Relaxed structures from a DFT study of the reaction Si-O + H2O → Si-OH + H-O of one molecule with one Si-O bond in amorphous ZrSiO4

They can include metastable forms, forms that only their symmetry keeps from distorting, and reference structures, such as a clean host or a free molecule. Many lattices were held, and may come from another functional. Learned potentials proposed many of the starting structures, and made any amorphous part.

A cell of the film with the gas or its products, at a minimum along the reaction's path (2 H, 73 O, 18 Si and 18 Zr atoms), relaxed in r2SCAN+rVV10:
111
Lattice="11.027 0.1144 0.3811 0.112 11.259 0.0168 0.3667 0.0094 11.611" pbc="T T T"
Zr 6.753 9.62 0.295
Zr 1.751 8.157 0.533
O 5.294 8.169 0.539
O 5.06 10.749 0.644
Si 8.853 4.584 0.704
O 3.07 1.963 0.789
O 6.385 1.871 0.918
O 2.17 4.231 0.949
Zr 9.766 7.815 0.856
Zr 10.119 1.81 1.026
O 3.334 6.794 1.148
Zr 3.412 11.159 1.347
O 7.421 4.83 1.396
O 0.5 6.562 1.458
O 7.813 8.404 1.554
O 10.051 3.963 1.711
O 0.099 0.325 1.807
O 11.132 9.102 2.005
O 2.896 9.321 2.029
O 7.189 10.768 2.064
Si 7.027 1.119 2.159
Zr 0.596 4.847 2.321
O 8.572 1.605 2.502
O 5.176 4.15 2.476
Zr 3.428 3.268 2.568
Si 6.446 5.157 2.642
Zr 4.369 7.997 2.712
O 5.86 6.646 2.769
O 4.027 1.193 2.906
O 1.316 2.832 3.03
Si 10.954 10.318 3.032
O 2.478 5.033 3.426
O 8.919 7.272 3.493
O 9.376 10.241 3.476
Zr 7.633 8.962 3.556
O 6.472 1.449 3.707
O 5.476 9.342 3.716
O 7.461 4.985 3.94
O 0.742 10.019 4.061
O 3.249 7.45 4.229
Si 4.913 1.42 4.255
O 10.18 5.062 4.269
Si 8.748 5.914 4.335
Zr 8.688 0.732 4.51
Si 0.88 2.193 4.485
O 10.449 1.632 4.68
O 4.396 2.89 4.709
Si 2.757 6.004 4.711
O 2.111 1.225 4.901
O 7.406 10.493 5.161
O 6.944 7.997 5.289
O 4.668 0.35 5.415
O 1.27 6.163 5.402
O 0.796 3.361 5.617
O 3.852 5.375 5.694
Zr 5.645 9.626 5.88
O 8.743 6.102 5.964
Si 11.287 10.068 6.015
O 9.78 10.665 6.067
O 0.287 8.44 6.192
O 8.103 1.489 6.253
Zr 10.472 4.859 6.474
Zr 2.782 0.383 6.56
O 1.129 10.865 6.626
Zr 4.632 3.869 6.654
O 6.544 3.443 6.843
Si 0.98 7.104 6.769
O 3.729 9.816 6.75
Zr 7.411 7.259 7.148
Si 7.902 2.713 7.311
O 9.17 3.686 7.337
O 5.513 8.092 7.406
O 3.551 2.266 7.506
O 2.383 7.233 7.497
Zr 8.418 10.928 7.572
O 6.311 10.914 7.669
O 10.925 6.232 7.843
O 8.256 8.894 7.786
O 4.718 4.77 8.426
Zr 3.654 8.457 8.415
O 7.896 1.75 8.631
O 7.052 5.927 8.594
O 2.034 9.53 8.919
O 9.765 10.883 8.981
O 2.47 0.735 9.108
Si 3.584 1.938 9.112
Si 5.804 11.051 9.231
Si 5.965 5.073 9.431
H 7.869 8.626 9.35
O 5.023 1.288 9.485
O 4.825 9.844 9.514
H 6.359 8.409 9.647
O 6.58 3.712 10.039
Si 1.942 10.698 9.973
O 3.198 3.158 10.075
O 7.233 8.373 10.083
O 7.115 11.126 10.216
O 3.559 7.693 10.445
O 0.456 11.08 10.493
Si 9.944 10.806 10.556
Zr 7.494 2.11 10.653
O 5.461 5.888 10.756
O 0.648 8.028 10.884
O 1.036 2.399 11.304
O 9.321 9.496 11.265
O 9.167 0.812 11.376
O 9.095 3.269 11.371
O 2.667 10.371 11.38
Si 2.497 2.984 11.534
Si 4.677 7.075 11.463
O 9.693 6.014 11.756

A cell of the film with the gas or its products, at a minimum along the reaction's path (2 H, 73 O, 18 Si and 18 Zr atoms), relaxed in r2SCAN+rVV10:
111
Lattice="11.027 0.1144 0.3811 0.112 11.259 0.0168 0.3667 0.0094 11.611" pbc="T T T"
Zr 6.771 9.57 0.275
O 5.311 8.133 0.533
Zr 1.753 8.17 0.529
O 5.075 10.723 0.595
Si 8.843 4.59 0.697
O 3.047 1.94 0.796
O 6.387 1.836 0.895
Zr 9.773 7.812 0.864
Zr 10.126 1.821 1.001
O 2.181 4.221 0.957
O 3.319 6.802 1.151
Zr 3.442 11.14 1.335
O 7.407 4.834 1.385
O 0.484 6.551 1.458
O 7.821 8.369 1.565
O 10.041 3.966 1.704
O 0.092 0.329 1.786
O 11.15 9.094 2.022
O 2.914 9.322 2.038
O 7.19 10.738 2.037
Si 7.037 1.089 2.138
Zr 0.587 4.843 2.326
O 8.578 1.581 2.48
O 5.171 4.12 2.464
Zr 3.415 3.253 2.571
Si 6.436 5.133 2.638
Zr 4.365 7.977 2.719
O 5.841 6.616 2.781
O 4.034 1.184 2.901
O 1.305 2.83 3.038
Si 10.958 10.329 3.027
O 2.474 5.027 3.43
O 8.912 7.255 3.518
O 9.38 10.242 3.471
Zr 7.643 8.957 3.552
O 6.482 1.425 3.686
O 5.478 9.334 3.699
O 7.455 4.95 3.931
O 0.744 10.05 4.06
Si 4.927 1.41 4.245
O 3.254 7.439 4.246
O 10.172 5.054 4.284
Si 8.729 5.892 4.346
Zr 8.687 0.728 4.511
Si 0.879 2.195 4.499
O 10.451 1.626 4.69
O 4.43 2.88 4.714
Si 2.751 5.993 4.72
O 2.128 1.25 4.917
O 7.405 10.487 5.144
O 6.947 7.995 5.279
O 4.673 0.343 5.406
O 1.265 6.16 5.409
O 0.789 3.366 5.626
O 3.842 5.35 5.7
Zr 5.628 9.624 5.854
O 8.699 6.063 5.98
Si 11.29 10.086 6.015
O 9.773 10.66 6.072
O 0.308 8.456 6.185
O 8.091 1.482 6.254
Zr 10.463 4.861 6.486
Zr 2.794 0.379 6.57
Zr 4.654 3.856 6.649
O 1.124 10.896 6.625
O 3.712 9.807 6.723
Si 0.979 7.113 6.771
O 6.574 3.467 6.876
Zr 7.365 7.264 7.139
Si 7.919 2.696 7.323
O 9.19 3.665 7.371
O 5.478 8.074 7.351
O 3.623 2.245 7.532
O 2.377 7.226 7.506
O 6.302 10.89 7.649
Zr 8.414 10.899 7.587
O 10.905 6.255 7.838
O 8.234 8.864 7.775
O 4.739 4.809 8.406
Zr 3.666 8.448 8.417
O 7.908 1.713 8.632
O 7.052 6.024 8.742
O 2.029 9.527 8.906
O 9.779 10.812 8.982
O 2.535 0.724 9.13
Si 3.659 1.914 9.138
Si 5.815 10.997 9.219
O 5.105 1.27 9.523
Si 5.948 5.067 9.456
H 8.04 8.503 9.461
O 4.748 9.878 9.489
O 6.59 3.7 10.007
H 7.297 7.229 9.999
Si 1.969 10.689 9.967
O 3.261 3.141 10.092
O 7.54 8.153 10.243
O 7.157 10.988 10.161
O 3.561 7.673 10.436
O 0.489 11.126 10.466
Zr 7.492 2.095 10.639
Si 9.979 10.818 10.556
O 5.435 5.832 10.808
O 0.653 8.024 10.885
O 9.184 0.849 11.321
O 1.035 2.437 11.277
O 9.076 3.281 11.361
O 9.386 9.56 11.364
O 2.661 10.336 11.389
Si 2.508 2.982 11.53
Si 4.667 7.064 11.465
O 9.68 6.018 11.742

A cell of the film after the reaction (2 H, 73 O, 18 Si and 18 Zr atoms), relaxed in r2SCAN+rVV10:
111
Lattice="11.027 0.1144 0.3811 0.112 11.259 0.0168 0.3667 0.0094 11.611" pbc="T T T"
Zr 1.828 8.171 0.52
O 5.468 8.122 0.687
O 3.028 1.864 0.833
Si 8.861 4.464 0.761
O 6.313 1.818 0.924
Zr 9.878 7.666 0.864
Zr 10.137 1.699 1.017
O 2.202 4.158 1.029
O 3.4 6.827 1.084
Zr 3.552 11.108 1.267
O 7.441 4.748 1.465
O 0.518 6.478 1.491
O 7.988 8.359 1.521
O 0.192 8.939 1.622
O 10.053 3.86 1.781
O 0.116 0.278 1.853
O 6.978 10.704 1.947
O 3.055 9.343 2.015
Si 6.988 1.059 2.147
Zr 0.598 4.76 2.369
O 8.553 1.457 2.484
O 5.175 4.14 2.545
Zr 3.434 3.206 2.635
Si 6.488 5.089 2.722
Zr 4.409 7.871 2.743
O 4.053 1.063 2.913
O 5.968 6.608 2.86
Si 10.974 10.254 3.044
O 1.376 2.752 3.143
O 9.378 10.169 3.411
O 2.466 4.989 3.473
O 8.945 7.196 3.522
Zr 7.65 8.871 3.545
O 6.459 1.403 3.696
O 5.478 9.256 3.685
O 7.508 4.905 4.017
O 0.709 9.942 4.099
Si 4.911 1.348 4.282
O 10.217 5.021 4.338
O 3.27 7.372 4.257
Si 8.778 5.867 4.406
Zr 8.71 0.644 4.518
Si 0.928 2.113 4.604
O 4.38 2.825 4.703
O 10.501 1.534 4.762
Si 2.754 5.943 4.768
O 7.394 10.436 4.955
O 2.181 1.197 5.085
O 7 7.964 5.313
O 4.717 0.328 5.493
O 1.294 6.145 5.495
O 0.819 3.323 5.694
O 3.834 5.29 5.747
Zr 5.633 9.542 5.809
O 8.792 6.115 6.028
Si 11.259 10.024 6.061
O 9.72 10.559 6.108
O 8.079 1.419 6.25
O 0.285 8.407 6.27
Zr 10.523 4.847 6.53
O 3.641 9.636 6.513
O 1.084 10.858 6.647
Zr 2.805 0.221 6.714
Zr 4.632 3.79 6.71
O 6.553 3.405 6.805
Si 1 7.091 6.866
H 5.873 0.472 7.188
Zr 7.448 7.294 7.214
Si 7.917 2.687 7.27
O 9.18 3.654 7.285
O 5.508 8.088 7.372
O 6.348 10.869 7.461
O 3.767 2.108 7.648
O 2.392 7.247 7.613
Zr 8.45 10.949 7.696
O 10.957 6.202 7.931
O 8.142 8.954 7.95
O 4.793 4.778 8.421
Zr 3.703 8.519 8.399
O 7.908 1.768 8.612
O 7.117 5.981 8.661
O 1.98 9.595 8.895
O 4.377 10.399 9.006
O 9.898 10.958 8.995
H 6.951 8.972 9.214
O 2.392 0.864 9.296
Si 3.704 1.866 9.275
Si 6.016 5.095 9.45
O 5.121 1.278 9.838
O 6.29 9.042 9.948
Si 5.632 10.808 9.935
Si 1.94 10.725 10.001
O 6.634 3.741 10.057
O 3.278 3.163 10.156
O 7.263 11.176 10.154
O 3.723 7.919 10.473
Zr 7.427 2.053 10.636
Si 9.964 10.752 10.563
O 0.451 11.032 10.621
O 5.494 5.939 10.746
O 0.747 7.921 10.884
O 9.347 9.347 11.104
O 1.03 2.402 11.333
O 9.13 0.681 11.443
O 9.085 3.151 11.434
Si 4.811 7.182 11.447
O 2.659 10.35 11.423
Si 2.507 2.943 11.569
O 5.346 10.652 11.615
O 9.721 5.888 11.793
Zr 7.317 9.527 11.842

A cell of the film with the gas or its products, at a minimum along the reaction's path (2 H, 73 O, 18 Si and 18 Zr atoms), relaxed in r2SCAN+rVV10:
111
Lattice="11.027 0.1144 0.3811 0.112 11.259 0.0168 0.3667 0.0094 11.611" pbc="T T T"
Zr 6.746 9.605 0.332
Zr 1.699 8.131 0.569
O 3.016 1.885 0.803
Si 8.815 4.492 0.809
Zr 10.071 1.635 0.934
O 6.264 1.727 0.885
O 2.127 4.189 0.995
Zr 9.638 7.755 1.037
O 3.571 7.166 1.059
O 4.849 10.023 1.181
O 7.369 4.779 1.467
Zr 3.283 11.068 1.477
O 0.585 6.544 1.562
O 7.71 8.36 1.626
O 0.126 0.275 1.823
O 10.028 3.886 1.783
O 11.024 9.072 2
O 7.109 10.735 2.124
Si 6.971 1.09 2.161
O 2.563 9.35 2.219
Zr 0.528 4.789 2.379
O 8.525 1.564 2.462
O 5.099 4.244 2.5
Zr 3.402 3.272 2.578
Si 6.357 5.271 2.636
O 5.767 6.781 2.657
Zr 4.276 8.178 2.782
O 3.977 1.147 2.928
O 1.324 2.841 3.1
Si 10.923 10.288 3.052
O 2.459 5.05 3.43
O 8.93 7.319 3.509
O 9.334 10.253 3.483
Zr 7.577 9.005 3.639
O 6.421 1.476 3.698
O 5.423 9.393 3.865
O 7.331 5.161 3.973
O 0.68 10 4.092
Si 4.867 1.417 4.27
O 10.073 5.07 4.313
O 3.222 7.469 4.261
Si 8.674 5.988 4.394
Zr 8.661 0.765 4.503
Si 0.844 2.193 4.531
O 10.421 1.643 4.661
O 4.32 2.893 4.675
Si 2.715 6.016 4.716
O 2.05 1.203 4.962
O 7.37 10.553 5.192
O 1.219 6.173 5.392
O 6.954 8.04 5.361
O 4.634 0.401 5.477
O 0.716 3.357 5.659
O 3.78 5.392 5.74
O 8.684 6.157 6.028
Zr 5.614 9.659 5.951
Si 11.206 10.068 6.031
O 9.723 10.703 6.075
O 8.09 1.561 6.234
Zr 10.376 4.848 6.51
Zr 2.723 0.365 6.609
Zr 4.582 3.856 6.632
O 11.195 8.541 6.561
O 6.518 3.534 6.685
Si 0.898 7.105 6.746
O 3.651 9.797 6.69
O 1.063 10.823 6.672
Si 7.795 2.763 7.291
Zr 7.365 7.323 7.293
O 9.078 3.716 7.436
O 5.435 8.101 7.423
O 3.487 2.267 7.522
O 2.265 7.314 7.517
Zr 8.309 10.989 7.549
O 6.192 10.952 7.694
O 8.115 9.002 7.838
O 10.874 6.222 7.851
O 4.766 4.604 8.446
Zr 3.624 8.477 8.394
O 7.607 1.793 8.585
H 0.434 9.314 8.58
O 6.947 6.026 8.77
O 1.992 9.619 8.928
O 9.55 11.25 8.997
Si 3.543 2.007 9.141
O 2.416 0.811 9.192
Si 5.668 11.087 9.241
O 10.629 9.144 9.425
O 4.979 1.36 9.531
Si 5.928 5.011 9.521
O 4.539 10.02 9.466
Si 1.937 10.759 10.03
O 3.139 3.204 10.123
O 6.672 3.724 10.143
H 11.015 8.483 10.114
O 6.91 11.041 10.308
O 3.469 7.679 10.352
Si 9.947 10.573 10.407
Zr 7.496 2.028 10.649
O 5.176 5.675 10.806
O 11.428 11.168 10.902
O 0.555 7.868 10.963
Si 4.75 7.152 11.233
O 6.061 8.095 11.206
O 0.988 2.357 11.317
O 9.185 9.406 11.318
O 9.099 0.637 11.377
O 2.628 10.339 11.437
O 9.064 3.175 11.459
Si 2.446 2.942 11.572
O 9.664 5.951 11.912

A cell of the film with the gas or its products, at a minimum along the reaction's path (2 H, 73 O, 18 Si and 18 Zr atoms), relaxed in r2SCAN+rVV10:
111
Lattice="11.027 0.1144 0.3811 0.112 11.259 0.0168 0.3667 0.0094 11.611" pbc="T T T"
Zr 6.757 9.646 0.299
O 9.575 5.914 0.389
Zr 9.678 7.899 0.363
Zr 1.757 8.135 0.568
O 3.079 1.939 0.779
O 6.249 1.829 0.945
Si 8.852 4.592 0.901
O 2.192 4.239 0.995
Zr 10.092 1.819 1.093
O 3.719 7.237 1.068
O 4.862 10.012 1.128
Zr 3.319 11.108 1.409
O 7.423 5.035 1.498
O 7.894 8.443 1.468
O 0.924 6.585 1.644
O 10.928 9.055 1.793
O 10.006 3.887 1.9
O 7.082 10.775 2.071
O 11.064 0.368 2.171
Si 6.948 1.121 2.191
O 2.565 9.424 2.197
Zr 0.591 4.87 2.399
O 8.497 1.585 2.503
O 5.1 4.451 2.491
Zr 3.464 3.33 2.569
Si 6.386 5.438 2.683
O 5.923 7.003 2.753
Zr 4.244 8.257 2.811
O 4.005 1.172 2.904
Si 10.835 10.201 2.928
O 1.325 2.851 3.027
O 9.267 10.234 3.416
O 2.474 5.009 3.495
Zr 7.544 8.949 3.561
O 6.422 1.464 3.738
O 8.841 7.386 3.688
O 5.38 9.487 3.862
O 7.315 5.178 4.032
O 0.598 9.842 3.969
Si 4.858 1.43 4.27
O 10.087 5.152 4.345
O 3.204 7.465 4.26
Zr 8.67 0.711 4.51
Si 0.855 2.186 4.461
Si 8.655 6.011 4.475
O 10.45 1.585 4.62
O 4.361 2.94 4.624
Si 2.76 6.005 4.753
O 2.1 1.252 4.904
O 7.377 10.534 5.192
O 6.869 8.066 5.386
O 4.638 0.469 5.52
O 1.272 6.119 5.463
O 0.684 3.348 5.592
O 3.889 5.412 5.72
Zr 5.602 9.706 5.946
Si 11.216 9.98 5.935
O 9.72 10.59 6.019
O 8.659 6.123 6.113
O 8.188 1.504 6.292
Zr 10.404 4.855 6.509
O 1.067 10.82 6.491
Zr 2.689 0.385 6.585
Zr 4.635 3.839 6.612
O 11.245 8.497 6.583
O 3.644 9.838 6.673
O 6.546 3.408 6.819
Si 0.971 7.089 6.795
Zr 7.302 7.348 7.27
Si 7.888 2.698 7.36
O 3.441 2.328 7.473
O 9.138 3.703 7.452
O 2.357 7.269 7.525
O 5.442 8.208 7.479
Zr 8.4 10.916 7.55
O 6.304 10.959 7.712
O 10.929 6.217 7.915
O 8.242 8.926 7.929
O 4.683 4.637 8.412
Zr 3.593 8.554 8.421
O 7.811 1.74 8.684
O 6.88 6.023 8.691
O 1.935 9.633 8.875
O 9.817 11.074 8.893
O 2.402 0.83 9.117
Si 3.518 2.041 9.085
Si 5.704 11.159 9.228
H 10.021 6.801 9.337
H 9.16 8.128 9.267
O 4.989 1.438 9.435
O 4.554 10.115 9.446
Si 5.853 5.048 9.461
O 9.432 7.392 9.865
Si 1.93 10.766 9.973
O 3.115 3.218 10.094
O 6.612 3.759 10.057
O 6.909 11.153 10.348
O 3.549 7.752 10.364
Si 9.929 10.96 10.467
Zr 7.448 2.159 10.703
O 5.18 5.709 10.782
O 0.803 7.921 10.785
O 11.46 11.218 10.905
O 9.199 9.639 11.05
O 6.165 8.113 11.118
Si 4.832 7.208 11.215
O 9.141 0.903 11.338
O 1.003 2.435 11.391
O 2.664 10.433 11.383
O 9.005 3.311 11.544
Si 2.486 2.992 11.575

A cell of the film with the gas or its products, at a minimum along the reaction's path (2 H, 73 O, 18 Si and 18 Zr atoms), relaxed in r2SCAN+rVV10:
111
Lattice="11.027 0.1144 0.3811 0.112 11.259 0.0168 0.3667 0.0094 11.611" pbc="T T T"
Zr 6.812 9.617 0.325
Zr 1.744 8.124 0.581
O 4.997 10.557 0.702
Zr 10.068 1.591 0.839
O 2.973 1.89 0.845
Si 8.827 4.484 0.785
O 6.325 1.727 0.857
O 2.116 4.185 1.016
Zr 9.709 7.759 1.014
O 3.538 7.012 1.14
O 7.371 4.725 1.441
Zr 3.386 11.1 1.424
O 0.552 6.519 1.564
O 7.749 8.343 1.647
O 0.064 0.278 1.802
O 10.028 3.887 1.774
Si 6.982 1.067 2.147
O 11.116 9.047 2.088
O 7.113 10.707 2.138
O 2.826 9.3 2.174
O 8.544 1.518 2.421
Zr 0.501 4.776 2.388
O 5.109 4.158 2.505
Zr 3.374 3.256 2.611
Si 6.381 5.167 2.641
O 5.796 6.672 2.706
O 3.985 1.17 2.94
Zr 4.249 7.961 2.906
Si 10.925 10.304 3.069
O 1.318 2.846 3.161
O 2.447 5.064 3.465
O 9.341 10.222 3.517
O 8.903 7.273 3.563
Zr 7.59 8.957 3.624
O 6.438 1.447 3.691
O 5.416 9.333 3.774
O 7.361 5.043 3.969
O 0.705 10.094 4.112
Si 4.883 1.406 4.279
O 10.076 5.037 4.356
Si 8.66 5.924 4.416
O 3.2 7.42 4.437
Zr 8.668 0.762 4.487
Si 0.834 2.2 4.591
O 10.412 1.648 4.694
O 4.358 2.872 4.731
Si 2.647 5.951 4.814
O 2.044 1.217 5.034
O 6.912 8.011 5.344
O 7.358 10.534 5.256
O 4.605 0.342 5.436
O 1.148 6.134 5.461
O 0.698 3.355 5.725
O 3.688 5.294 5.829
Zr 5.56 9.614 5.909
O 8.629 6.099 6.049
Si 11.21 10.103 6.049
O 9.712 10.717 6.102
O 8.047 1.58 6.192
O 11.239 8.561 6.502
Zr 10.363 4.863 6.559
Zr 2.736 0.335 6.651
Zr 4.585 3.813 6.701
O 3.605 9.758 6.69
O 0.996 10.885 6.747
O 6.532 3.563 6.76
Si 0.853 7.134 6.794
Si 7.809 2.751 7.3
Zr 7.336 7.323 7.282
O 5.41 8.079 7.391
O 9.1 3.678 7.484
O 2.24 7.257 7.544
Zr 8.196 10.98 7.484
O 3.596 2.172 7.601
O 6.103 10.954 7.638
O 8.069 9.031 7.808
O 10.78 6.293 7.884
H 10.64 11.244 8.309
Zr 3.594 8.419 8.438
O 7.62 1.712 8.547
O 4.751 4.667 8.472
O 9.7 0.18 8.806
O 6.946 6.08 8.8
O 2.034 9.552 8.969
O 2.473 0.736 9.245
Si 3.618 1.908 9.223
Si 5.715 10.989 9.24
O 10.476 9.273 9.316
Si 5.946 5.027 9.524
O 4.616 9.905 9.487
O 5.051 1.257 9.646
H 10.896 8.548 9.813
O 6.71 3.709 10.041
Si 1.939 10.682 10.059
O 7.107 10.899 10.095
O 3.207 3.143 10.158
Si 10.008 10.516 10.324
O 3.516 7.62 10.419
Zr 7.496 2.015 10.615
O 5.256 5.638 10.867
O 11.442 11.187 10.901
O 0.601 7.921 10.986
O 9.106 0.651 11.187
O 0.98 2.386 11.285
Si 4.762 7.08 11.341
O 9.076 3.165 11.43
O 9.249 9.473 11.418
O 6.021 8.078 11.459
O 2.598 10.28 11.485
Si 2.438 2.945 11.583
O 9.655 5.955 11.899

A cell of the film after the reaction (2 H, 73 O, 18 Si and 18 Zr atoms), relaxed in r2SCAN+rVV10:
111
Lattice="11.027 0.1144 0.3811 0.112 11.259 0.0168 0.3667 0.0094 11.611" pbc="T T T"
Zr 6.858 9.617 0.316
Zr 1.774 8.158 0.542
O 5.044 10.56 0.612
O 3.079 1.928 0.813
Si 8.886 4.511 0.752
O 6.417 1.743 0.88
Zr 9.778 7.783 0.905
O 2.163 4.192 1
Zr 10.118 1.694 1.115
O 3.571 7.008 1.117
Zr 3.426 11.108 1.325
O 7.436 4.774 1.406
O 0.605 6.53 1.495
O 7.835 8.36 1.593
O 10.051 3.91 1.802
O 0.134 0.249 1.898
O 11.117 9.048 2.07
O 2.868 9.315 2.11
O 7.132 10.689 2.139
Si 7.035 1.054 2.173
Zr 0.575 4.809 2.378
O 5.147 4.177 2.476
O 8.564 1.538 2.588
Zr 3.428 3.23 2.596
Si 6.428 5.183 2.602
O 5.85 6.697 2.671
O 4.015 1.106 2.891
Zr 4.264 7.948 2.89
O 1.297 2.818 3.1
Si 10.942 10.251 3.121
O 2.487 5.018 3.484
O 8.933 7.276 3.581
Zr 7.597 8.917 3.602
O 9.357 10.21 3.55
O 6.449 1.4 3.72
O 5.414 9.314 3.759
O 7.409 5.04 3.923
Si 4.885 1.339 4.244
O 0.697 9.929 4.167
O 10.138 5.045 4.337
Si 8.705 5.906 4.394
O 3.256 7.37 4.439
Si 0.844 2.144 4.537
Zr 8.64 0.671 4.609
O 10.423 1.55 4.74
O 4.337 2.816 4.66
Si 2.719 5.901 4.837
O 2.083 1.181 4.94
O 7.365 10.438 5.18
O 6.875 7.933 5.306
O 4.644 0.309 5.436
O 1.22 6.093 5.482
O 0.717 3.3 5.681
O 3.771 5.237 5.845
Zr 5.603 9.571 5.912
O 8.659 6.036 6.033
Si 11.244 10.015 6.122
O 9.713 10.558 6.19
O 0.292 8.397 6.328
O 8.144 1.354 6.446
O 6.645 3.503 6.36
Zr 10.386 4.798 6.537
Zr 2.75 0.328 6.592
Zr 4.701 3.712 6.618
O 3.644 9.746 6.702
O 1.044 10.892 6.697
Si 0.944 7.02 6.86
Si 7.758 2.729 7.249
Zr 7.267 7.168 7.222
O 9.114 3.589 7.427
O 5.389 8 7.38
O 3.61 2.139 7.527
O 2.334 7.117 7.611
O 6.262 10.881 7.646
Zr 8.368 10.782 7.714
O 8.076 8.817 7.777
O 10.849 6.175 7.909
Zr 3.598 8.441 8.427
O 4.998 4.291 8.478
O 7.199 2.104 8.608
O 7.002 5.913 8.761
H 10.088 1.367 8.936
O 1.96 9.513 8.915
H 10 8.988 9.049
O 9.967 9.955 8.989
O 2.438 0.718 9.123
Si 3.599 1.891 9.154
Si 5.761 11.001 9.216
O 9.314 0.882 9.268
O 4.686 9.882 9.447
O 4.982 1.198 9.64
Si 6.016 4.919 9.586
Si 1.895 10.684 9.969
O 7.197 10.933 10.043
O 3.146 3.113 10.094
O 3.507 7.741 10.45
O 6.78 3.825 10.479
Si 9.881 10.8 10.489
Zr 7.619 2.074 10.619
O 5.116 5.707 10.681
O 11.42 11.238 10.799
O 0.64 8.022 10.92
Si 4.767 7.125 11.306
O 9.282 9.438 11.263
O 1.025 2.334 11.393
O 9.216 3.172 11.423
O 6.071 8.062 11.443
O 2.582 10.347 11.404
O 9.101 0.599 11.644
Si 2.482 2.945 11.573
O 9.746 5.953 11.834

A cell of the film with the gas or its products, at a minimum along the reaction's path (2 H, 73 O, 18 Si and 18 Zr atoms), relaxed in r2SCAN+rVV10:
111
Lattice="11.0825 0.2648 -0.0684 0.2659 10.9718 -0.0419 -0.0773 -0.031 11.6373" pbc="T T T"
Zr 11.299 10.959 -0.031
O 0.638 8.27 0.494
O 4.648 3.433 0.746
O 9.735 4.068 0.699
Si 6.309 6.266 0.938
O 1.159 5.046 0.989
O 6.293 7.941 1.107
O 2.26 10.08 1.173
O 9.779 10.717 1.263
O 4.273 0.476 1.429
O 0.589 1.537 1.387
O 7.703 5.65 1.421
Zr 3.18 4.568 1.507
O 2.751 7.382 1.599
Zr 5.823 1.992 1.703
O 7.503 3.017 1.66
Si 8.512 4.265 1.736
Si 1.693 8.597 1.677
O 5.077 5.851 1.955
Si 3.427 10.689 2.21
Si 8.86 11.017 2.531
O 6.969 0.247 2.564
O 2.327 3.096 2.554
Si 1.34 1.872 2.835
O 0.909 8.936 3.023
O 3.69 9.292 3.062
O 9.108 4.47 3.247
Zr 4.291 7.311 3.181
O 2.305 0.604 3.328
O 9.176 1.346 3.322
O 5.17 2.682 3.419
O 3.032 5.618 3.467
O 8.878 9.734 3.605
O 9.791 7.033 3.708
O 0.556 4.792 3.805
Si 10.091 5.467 4.038
O 0.353 2.041 4.102
O 6.083 8.076 4.083
O 5.054 10.951 4.18
Zr 10.644 8.727 4.277
Si 1.78 5.558 4.516
Zr 6.887 10.109 4.472
Si 10.126 1.53 4.605
O 1.116 7.024 4.91
O 10.809 10.984 5.083
Zr 4.856 1.833 5.154
O 3.77 7.644 5.204
Zr 3.608 9.775 5.221
O 6.776 0.966 5.521
O 9.988 5.271 5.654
O 9.367 2.262 5.805
O 3.06 2.8 5.918
O 5.173 5.455 5.901
O 2.317 5.226 6.006
Zr 5.857 7.238 6.047
O 1.833 9.306 5.976
O 7.716 9.357 6.204
O 5.27 9.34 6.297
O 10.272 8.698 6.354
O 3.617 0.502 6.518
O 7.649 4.396 6.479
O 8.155 6.932 6.484
Si 8.817 5.419 6.731
Zr 7.622 2.454 6.803
O 5.547 2.894 6.773
Zr 1.915 7.244 6.847
Si 8.778 8.422 6.916
Si 2.657 1.705 7.103
Zr 3.999 4.397 7.12
Zr 0.339 10.413 7.097
O 1.185 1.082 7.244
O 0.565 6.227 7.894
O 3.417 6.415 7.926
O 5.826 7.498 8.049
O 9.722 0.403 8.248
O 9.339 5.392 8.27
O 1.081 8.806 8.293
Zr 5.444 9.484 8.336
O 3.16 2.519 8.415
O 8.746 8.543 8.507
O 3.513 9.559 8.54
O 8.456 2.601 8.618
Si 10.679 5.948 8.95
O 6.541 11.038 8.944
O 4.628 4.503 9.132
Si 9.273 1.456 9.404
Si 2.202 9.169 9.412
Zr 4.437 6.52 9.787
O 10.375 7.184 10.045
Si 9.351 8.496 10.011
O 0.378 4.746 10.088
O 2.586 7.792 10.2
O 5.411 8.52 10.291
O 1.679 10.418 10.271
H 2.691 0.385 10.379
O 10.561 1.806 10.413
Zr 4.044 2.912 10.37
O 10.177 9.8 10.362
Si 6.675 0.571 10.475
O 3.619 0.737 10.509
O 8.247 0.882 10.524
O 5.835 1.853 10.98
O 5.914 5.941 11.04
O 8.071 8.214 10.951
O 3.184 5.598 11.198
O 2.291 3.057 11.297
Zr 1.306 6.457 11.304
H 3.863 0.484 11.447
Si 6.597 8.753 11.392
O 6.691 10.362 11.544
Zr 0.304 3.216 11.621
